Relaxed crystal structures

In3N (Pm-3m), relaxed in r2SCAN:
{"group": "Pm-3m", "cell": {"a": 4.733}, "sites": [["N", "1a", 0, 0, 0], ["In", "3d", 0.5, 0, 0]]}

In3N (Imm2), relaxed in r2SCAN:
{"group": "Imm2", "cell": {"a": 10.191, "b": 3.516, "c": 4.805}, "sites": [["In", "2a", 0, 0, 0], ["N", "2b", 0, 0.5, 0.2701], ["In", "4c", 0.1736, 0.5, 0.5329]]}

In3N (Imm2), relaxed in LDA:
{"group": "Imm2", "cell": {"a": 9.975, "b": 3.475, "c": 4.637}, "sites": [["In", "2a", 0, 0, 0], ["N", "2b", 0, 0.5, 0.276], ["In", "4c", 0.1767, 0.5, 0.5434]]}

Li5Rh3In8 (Pm-3m), relaxed in r2SCAN:
{"group": "Pm-3m", "cell": {"a": 6.512}, "sites": [["Li", "1a", 0, 0, 0], ["Li", "1b", 0.5, 0.5, 0.5], ["Li", "3d", 0.5, 0, 0], ["Rh", "3c", 0, 0.5, 0.5], ["In", "8g", 0.2539, 0.2539, 0.2539]]}

LiRh3Cu4In8 (Pm-3m), relaxed in r2SCAN:
{"group": "Pm-3m", "cell": {"a": 6.427}, "sites": [["Cu", "1a", 0, 0, 0], ["Li", "1b", 0.5, 0.5, 0.5], ["Cu", "3d", 0.5, 0, 0], ["Rh", "3c", 0, 0.5, 0.5], ["In", "8g", 0.2488, 0.2488, 0.2488]]}

LiRh3Au4In8 (Pm-3m), relaxed in r2SCAN:
{"group": "Pm-3m", "cell": {"a": 6.616}, "sites": [["Au", "1a", 0, 0, 0], ["Li", "1b", 0.5, 0.5, 0.5], ["Au", "3d", 0.5, 0, 0], ["Rh", "3c", 0, 0.5, 0.5], ["In", "8g", 0.2572, 0.2572, 0.2572]]}

LiRh2Au2In7 (P-1), relaxed in r2SCAN:
{"group": "P-1", "cell": {"a": 7.124, "b": 7.548, "c": 7.121, "alpha": 113.42, "beta": 111.96, "gamma": 115.29}, "sites": [["Li", "1a", 0, 0, 0], ["Rh", "2i", 0.5276, 0.2605, 0.1182], ["Au", "2i", 0.2665, 0.1091, 0.5568], ["In", "1h", 0.5, 0.5, 0.5], ["In", "2i", 0.0557, 0.7427, 0.6283], ["In", "2i", 0.6603, 0.0871, 0.8085], ["In", "2i", 0.7799, 0.611, 0.0491]]}

NaRh2Au2In7 (Cmm2), relaxed in r2SCAN:
{"group": "Cmm2", "cell": {"a": 9.114, "b": 9.06, "c": 6.567}, "sites": [["Na", "2a", 0, 0, 0.018], ["Rh", "4d", 0.2602, 0, 0.7547], ["Au", "4e", 0, 0.2555, 0.269], ["In", "2a", 0, 0, 0.5441], ["In", "2b", 0, 0.5, 1.0013], ["In", "2b", 0, 0.5, 0.5262], ["In", "4c", 0.25, 0.25, 0.9971], ["In", "4c", 0.25, 0.25, 0.5247]]}

NaLiRh5Au5In20 (Cm), relaxed in r2SCAN:
{"group": "Cm", "cell": {"a": 23.35, "b": 6.489, "c": 9.188, "beta": 100.89}, "sites": [["Au", "2a", 0.998, 0, 0], ["Au", "2a", 0.9994, 0, 0.5106], ["In", "4b", 0.991, 0.2542, 0.252], ["In", "4b", 0.9939, 0.2715, 0.752], ["Rh", "2a", 0.0974, 0.5, 0.8028], ["Au", "2a", 0.0918, 0.5, 0.3], ["Na", "2a", 0.0949, 0, 0.8013], ["In", "4b", 0.1011, 0.2612, 0.0566], ["In", "4b", 0.102, 0.2619, 0.5529], ["Rh", "2a", 0.1963, 0, 0.1008], ["Rh", "2a", 0.196, 0, 0.5992], ["In", "4b", 0.1952, 0.2488, 0.3483], ["In", "4b", 0.1992, 0.2528, 0.8536], ["Rh", "2a", 0.294, 0.5, 0.3986], ["Au", "2a", 0.3009, 0.5, 0.9015], ["Li", "2a", 0.2964, 0, 0.4001], ["In", "4b", 0.294, 0.2513, 0.1508], ["In", "4b", 0.29, 0.2597, 0.6439], ["Rh", "2a", 0.3922, 0, 0.2083], ["Au", "2a", 0.3893, 0, 0.694], ["In", "4b", 0.3941, 0.2629, 0.443], ["In", "4b", 0.3967, 0.2383, 0.9627]]}

NaLiRh5Au5In20 (Cm), relaxed in r2SCAN:
{"group": "Cm", "cell": {"a": 23.352, "b": 6.506, "c": 18.356, "beta": 101.46}, "sites": [["Au", "2a", 0.998, 0, 0], ["Au", "2a", 0.9974, 0, 0.497], ["Au", "2a", 1.0009, 0, 0.2531], ["Au", "2a", 0.9987, 0, 0.7541], ["In", "4b", 0.9909, 0.2553, 0.1255], ["In", "4b", 0.993, 0.2454, 0.6239], ["In", "4b", 0.992, 0.2761, 0.3724], ["In", "4b", 0.9941, 0.2718, 0.8762], ["Rh", "2a", 0.0969, 0.5, 0.3995], ["Rh", "2a", 0.0972, 0.5, 0.9016], ["Au", "2a", 0.0925, 0.5, 0.1494], ["Au", "2a", 0.091, 0.5, 0.6491], ["Na", "2a", 0.0931, 0, 0.3992], ["Na", "2a", 0.0948, 0, 0.9005], ["In", "4b", 0.1017, 0.2607, 0.0284], ["In", "4b", 0.1007, 0.2632, 0.5262], ["In", "4b", 0.103, 0.2618, 0.2757], ["In", "4b", 0.1014, 0.2628, 0.7767], ["Rh", "2a", 0.1972, 0, 0.0523], ["Rh", "2a", 0.1949, 0, 0.5495], ["Rh", "2a", 0.1976, 0, 0.2995], ["Rh", "2a", 0.1954, 0, 0.8007], ["In", "4b", 0.1966, 0.2503, 0.1754], ["In", "4b", 0.1936, 0.2472, 0.6746], ["In", "4b", 0.1989, 0.2515, 0.4248], ["In", "4b", 0.1992, 0.2521, 0.9281], ["Rh", "2a", 0.2954, 0.5, 0.2001], ["Rh", "2a", 0.2931, 0.5, 0.6996], ["Au", "2a", 0.3004, 0.5, 0.4519], ["Au", "2a", 0.3007, 0.5, 0.9521], ["Li", "2a", 0.2975, 0, 0.2011], ["Li", "2a", 0.2948, 0, 0.7009], ["In", "4b", 0.2951, 0.2518, 0.0767], ["In", "4b", 0.2898, 0.2581, 0.5751], ["In", "4b", 0.2944, 0.2541, 0.3236], ["In", "4b", 0.2891, 0.2604, 0.8228], ["Rh", "2a", 0.3927, 0, 0.1046], ["Rh", "2a", 0.3907, 0, 0.3439], ["Au", "2a", 0.3918, 0, 0.6005], ["Au", "2a", 0.389, 0, 0.8472], ["In", "4b", 0.3953, 0.2579, 0.2254], ["In", "4b", 0.3934, 0.2672, 0.7249], ["In", "4b", 0.3962, 0.2379, 0.4693], ["In", "4b", 0.3964, 0.2379, 0.9811]]}

NaLiRh5CuAu4In20 (Cm), relaxed in r2SCAN:
{"group": "Cm", "cell": {"a": 23.219, "b": 6.485, "c": 18.305, "beta": 101.3}, "sites": [["Au", "2a", 0.998, 0, 0], ["Au", "2a", 0.9983, 0, 0.5006], ["Au", "2a", 1.0017, 0, 0.2549], ["Au", "2a", 0.9996, 0, 0.7549], ["In", "4b", 0.9913, 0.2538, 0.1258], ["In", "4b", 0.9909, 0.2521, 0.6257], ["In", "4b", 0.9927, 0.2749, 0.3755], ["In", "4b", 0.9921, 0.2747, 0.8758], ["Rh", "2a", 0.0979, 0.5, 0.4028], ["Rh", "2a", 0.0971, 0.5, 0.9023], ["Au", "2a", 0.0931, 0.5, 0.1513], ["Au", "2a", 0.0916, 0.5, 0.6512], ["Na", "2a", 0.0945, 0, 0.4017], ["Na", "2a", 0.0939, 0, 0.9017], ["In", "4b", 0.1023, 0.2613, 0.0296], ["In", "4b", 0.1024, 0.2611, 0.5295], ["In", "4b", 0.1041, 0.2627, 0.2784], ["In", "4b", 0.103, 0.2612, 0.7781], ["Rh", "2a", 0.1981, 0, 0.0535], ["Rh", "2a", 0.1981, 0, 0.5529], ["Rh", "2a", 0.199, 0, 0.3021], ["Rh", "2a", 0.1982, 0, 0.8018], ["In", "4b", 0.1973, 0.2495, 0.1772], ["In", "4b", 0.1964, 0.2509, 0.677], ["In", "4b", 0.2006, 0.2517, 0.4282], ["In", "4b", 0.2, 0.2516, 0.9284], ["Rh", "2a", 0.2967, 0.5, 0.2018], ["Rh", "2a", 0.2967, 0.5, 0.7021], ["Au", "2a", 0.3023, 0.5, 0.4548], ["Au", "2a", 0.3018, 0.5, 0.953], ["Li", "2a", 0.298, 0, 0.2027], ["Li", "2a", 0.2952, 0, 0.7022], ["In", "4b", 0.2963, 0.2525, 0.0778], ["In", "4b", 0.2957, 0.2528, 0.5784], ["In", "4b", 0.2958, 0.2556, 0.3259], ["In", "4b", 0.295, 0.2541, 0.8256], ["Rh", "2a", 0.3935, 0, 0.1045], ["Rh", "2a", 0.3917, 0, 0.3476], ["Cu", "2a", 0.3941, 0, 0.6044], ["Cu", "2a", 0.3919, 0, 0.8483], ["In", "4b", 0.3964, 0.2551, 0.2272], ["In", "4b", 0.3955, 0.2547, 0.7274], ["In", "4b", 0.3972, 0.232, 0.4762], ["In", "4b", 0.397, 0.2321, 0.9778]]}

NaLiRh5CuAu4In20 (Cm), relaxed in r2SCAN:
{"group": "Cm", "cell": {"a": 23.378, "b": 6.447, "c": 9.185, "beta": 101.81}, "sites": [["Au", "2a", 0, 0, 0], ["Au", "2a", 0.0057, 0, 0.5025], ["Na", "2a", 0.0007, 0.5, 0.0006], ["In", "4b", -0.0054, 0.2493, 0.2589], ["In", "4b", 0.0058, 0.2499, 0.742], ["Rh", "2a", 0.1026, 0.5, 0.8056], ["Au", "2a", 0.0959, 0.5, 0.2953], ["In", "4b", 0.1095, 0.2402, 0.0463], ["In", "4b", 0.1086, 0.254, 0.5637], ["Rh", "2a", 0.2059, 0, 0.1158], ["Cu", "2a", 0.2028, 0, 0.5975], ["In", "4b", 0.2, 0.2561, 0.3517], ["In", "4b", 0.2021, 0.2445, 0.857], ["Rh", "2a", 0.2999, 0.5, 0.4071], ["Rh", "2a", 0.2968, 0.5, 0.8989], ["Li", "2a", 0.2993, 0, 0.3973], ["In", "4b", 0.2994, 0.2619, 0.1492], ["In", "4b", 0.2969, 0.2612, 0.6556], ["Rh", "2a", 0.3969, 0, 0.2055], ["Au", "2a", 0.4014, 0, 0.7054], ["In", "4b", 0.3988, 0.2589, 0.4472], ["In", "4b", 0.3915, 0.2554, 0.9586]]}
